Relaxed crystal structures

Mn2Sn (P63/mmc), relaxed in r2SCAN:
{"group": "P6_3/mmc", "cell": {"a": 4.675, "c": 5.625}, "sites": [["Mn", "2a", 0, 0, 0], ["Mn", "2d", "1/3", "2/3", 0.75], ["Sn", "2c", "1/3", "2/3", 0.25]]}

MnTe (P63/mmc), relaxed in r2SCAN:
{"group": "P6_3/mmc", "cell": {"a": 4.135, "c": 6.615}, "sites": [["Mn", "2a", 0, 0, 0], ["Te", "2c", "1/3", "2/3", 0.25]]}

Mn3SbTe2 (P63/mmc), relaxed in r2SCAN:
{"group": "P6_3/mmc", "cell": {"a": 4.075, "c": 19.843}, "sites": [["Mn", "2a", 0, 0, 0], ["Mn", "4e", 0, 0, 0.1677], ["Te", "4f", "1/3", "2/3", 0.0839], ["Sb", "2d", "1/3", "2/3", 0.75]]}

NaMn3Te4 (P63/mmc), relaxed in r2SCAN:
{"group": "P6_3/mmc", "cell": {"a": 4.089, "c": 28.797}, "sites": [["Mn", "2a", 0, 0, 0], ["Mn", "4e", 0, 0, 0.118], ["Te", "4f", "1/3", "2/3", 0.0575], ["Te", "4f", "2/3", "1/3", 0.1712], ["Na", "2c", "1/3", "2/3", 0.25]]}

TlMn3Te4 (P63/mmc), relaxed in r2SCAN:
{"group": "P6_3/mmc", "cell": {"a": 4.132, "c": 29.116}, "sites": [["Mn", "2a", 0, 0, 0], ["Mn", "4e", 0, 0, 0.1151], ["Te", "4f", "1/3", "2/3", 0.0561], ["Te", "4f", "2/3", "1/3", 0.1666], ["Tl", "2c", "1/3", "2/3", 0.25]]}

TlMnTe2 (P63/mmc), relaxed in r2SCAN:
{"group": "P6_3/mmc", "cell": {"a": 4.12, "c": 15.876}, "sites": [["Mn", "2a", 0, 0, 0], ["Te", "4f", "1/3", "2/3", 0.0965], ["Tl", "2d", "1/3", "2/3", 0.75]]}

TlMnSe2 (P63/mmc), relaxed in r2SCAN:
{"group": "P6_3/mmc", "cell": {"a": 3.824, "c": 15.077}, "sites": [["Mn", "2a", 0, 0, 0], ["Se", "4f", "1/3", "2/3", 0.0928], ["Tl", "2d", "1/3", "2/3", 0.75]]}

TlMnSe2 (R-3m), relaxed in r2SCAN:
{"group": "R-3m", "cell": {"a": 3.856, "c": 22.27}, "sites": [["Mn", "3a", 0, 0, 0], ["Tl", "3b", 0, 0, 0.5], ["Se", "6c", 0, 0, 0.2709]]}

TlMnSe2 (I-4m2), relaxed in r2SCAN:
{"group": "I-4m2", "cell": {"a": 3.842, "c": 14.261}, "sites": [["Tl", "2a", 0, 0, 0], ["Mn", "2c", 0, 0.5, 0.25], ["Se", "4e", 0, 0, 0.3566]]}
